Relaxed structures from a DFT study of Ru (P63/mmc); in shear on (11-22) along [11-2-3]

They can include metastable forms, forms that only their symmetry keeps from distorting, and reference structures, such as a clean host or a free molecule. Many lattices were held, and may come from another functional.

The crystal (Ru), relaxed in r2SCAN with its shear strain held at 1.4% and its other strains free:
{"group": "C2/c", "cell": {"a": 2.722, "b": 4.682, "c": 4.236, "beta": 90.36}, "sites": [["Ru", "4e", 0, 0.3331, 0.25]]}

The crystal (Ru), relaxed in r2SCAN with its shear strain held at 3.5% and its other strains free:
{"group": "C2/c", "cell": {"a": 2.752, "b": 4.679, "c": 4.2, "beta": 90.82}, "sites": [["Ru", "4e", 0, 0.3326, 0.25]]}

The crystal (Ru), relaxed in r2SCAN with its shear strain held at 7% and its other strains free:
{"group": "C2/c", "cell": {"a": 2.806, "b": 4.671, "c": 4.142, "beta": 91.42}, "sites": [["Ru", "4e", 0, 0.3319, 0.75]]}

The crystal (Ru), relaxed in r2SCAN with its shear strain held at 10.5% and its other strains free:
{"group": "C2/c", "cell": {"a": 2.866, "b": 4.661, "c": 4.086, "beta": 91.77}, "sites": [["Ru", "4e", 0, 0.3309, 0.75]]}

The crystal (Ru), relaxed in r2SCAN with its shear strain held at 14% and its other strains free:
{"group": "C2/c", "cell": {"a": 2.933, "b": 4.643, "c": 4.035, "beta": 91.88}, "sites": [["Ru", "4e", 0, 0.3294, 0.75]]}

The crystal (Ru), relaxed in r2SCAN with its shear strain held at 21% and its other strains free:
{"group": "C2/c", "cell": {"a": 3.087, "b": 4.558, "c": 3.955, "beta": 91.49}, "sites": [["Ru", "4e", 0, 0.3242, 0.25]]}

The crystal (Ru), relaxed in r2SCAN with its shear strain held at 19.25% and its other strains free:
{"group": "C2/c", "cell": {"a": 3.044, "b": 4.592, "c": 3.97, "beta": 91.68}, "sites": [["Ru", "4e", 0, 0.3261, 0.25]]}

The crystal (Ru), relaxed in r2SCAN with its shear strain held at 17.5% and its other strains free:
{"group": "C2/c", "cell": {"a": 3.005, "b": 4.613, "c": 3.99, "beta": 91.79}, "sites": [["Ru", "4e", 0, 0.3274, 0.75]]}

The crystal (Ru), relaxed in PBEsol with its shear strain held at 1.4% and its other strains free:
{"group": "C2/c", "cell": {"a": 2.71, "b": 4.661, "c": 4.222, "beta": 90.35}, "sites": [["Ru", "4e", 0, 0.3331, 0.25]]}

The crystal (Ru), relaxed in PBEsol with its shear strain held at 3.5% and its other strains free:
{"group": "C2/c", "cell": {"a": 2.739, "b": 4.657, "c": 4.186, "beta": 90.82}, "sites": [["Ru", "4e", 0, 0.3326, 0.25]]}

The crystal (Ru), relaxed in PBEsol with its shear strain held at 7% and its other strains free:
{"group": "C2/c", "cell": {"a": 2.793, "b": 4.649, "c": 4.128, "beta": 91.4}, "sites": [["Ru", "4e", 0, 0.3318, 0.75]]}

The crystal (Ru), relaxed in PBEsol with its shear strain held at 10.5% and its other strains free:
{"group": "C2/c", "cell": {"a": 2.853, "b": 4.64, "c": 4.073, "beta": 91.77}, "sites": [["Ru", "4e", 0, 0.331, 0.25]]}

The crystal (Ru), relaxed in PBEsol with its shear strain held at 14% and its other strains free:
{"group": "C2/c", "cell": {"a": 2.919, "b": 4.621, "c": 4.022, "beta": 91.87}, "sites": [["Ru", "4e", 0, 0.3293, 0.25]]}

The crystal (Ru), relaxed in PBEsol with its shear strain held at 21% and its other strains free:
{"group": "C2/c", "cell": {"a": 3.073, "b": 4.534, "c": 3.942, "beta": 91.48}, "sites": [["Ru", "4e", 0, 0.3238, 0.75]]}

The crystal (Ru), relaxed in PBEsol with its shear strain held at 19.25% and its other strains free:
{"group": "C2/c", "cell": {"a": 3.03, "b": 4.568, "c": 3.957, "beta": 91.67}, "sites": [["Ru", "4e", 0, 0.3258, 0.75]]}

The crystal (Ru), relaxed in PBEsol with its shear strain held at 17.5% and its other strains free:
{"group": "C2/c", "cell": {"a": 2.991, "b": 4.59, "c": 3.977, "beta": 91.78}, "sites": [["Ru", "4e", 0, 0.3272, 0.75]]}

The crystal (Ru), relaxed in PBEsol with its shear strain held at 15.75% and its other strains free:
{"group": "C2/c", "cell": {"a": 2.954, "b": 4.607, "c": 3.999, "beta": 91.85}, "sites": [["Ru", "4e", 0, 0.3284, 0.75]]}

The crystal (Ru), relaxed in RPBE with its shear strain held at 1.4% and its other strains free:
{"group": "C2/c", "cell": {"a": 2.753, "b": 4.736, "c": 4.286, "beta": 90.36}, "sites": [["Ru", "4e", 0, 0.3331, 0.75]]}

The crystal (Ru), relaxed in RPBE with its shear strain held at 3.5% and its other strains free:
{"group": "C2/c", "cell": {"a": 2.783, "b": 4.732, "c": 4.25, "beta": 90.83}, "sites": [["Ru", "4e", 0, 0.3327, 0.75]]}

The crystal (Ru), relaxed in RPBE with its shear strain held at 7% and its other strains free:
{"group": "C2/c", "cell": {"a": 2.838, "b": 4.724, "c": 4.191, "beta": 91.41}, "sites": [["Ru", "4e", 0, 0.332, 0.25]]}

The crystal (Ru), relaxed in RPBE with its shear strain held at 10.5% and its other strains free:
{"group": "C2/c", "cell": {"a": 2.899, "b": 4.714, "c": 4.135, "beta": 91.77}, "sites": [["Ru", "4e", 0, 0.331, 0.75]]}

The crystal (Ru), relaxed in RPBE with its shear strain held at 14% and its other strains free:
{"group": "C2/c", "cell": {"a": 2.966, "b": 4.696, "c": 4.084, "beta": 91.88}, "sites": [["Ru", "4e", 0, 0.3296, 0.25]]}

The crystal (Ru), relaxed in RPBE with its shear strain held at 21% and its other strains free:
{"group": "C2/c", "cell": {"a": 3.123, "b": 4.611, "c": 4.003, "beta": 91.5}, "sites": [["Ru", "4e", 0, 0.3245, 0.75]]}

The crystal (Ru), relaxed in RPBE with its shear strain held at 19.25% and its other strains free:
{"group": "C2/c", "cell": {"a": 3.08, "b": 4.642, "c": 4.019, "beta": 91.67}, "sites": [["Ru", "4e", 0, 0.3263, 0.25]]}

The crystal (Ru), relaxed in RPBE with its shear strain held at 17.5% and its other strains free:
{"group": "C2/c", "cell": {"a": 3.04, "b": 4.664, "c": 4.039, "beta": 91.78}, "sites": [["Ru", "4e", 0, 0.3276, 0.75]]}
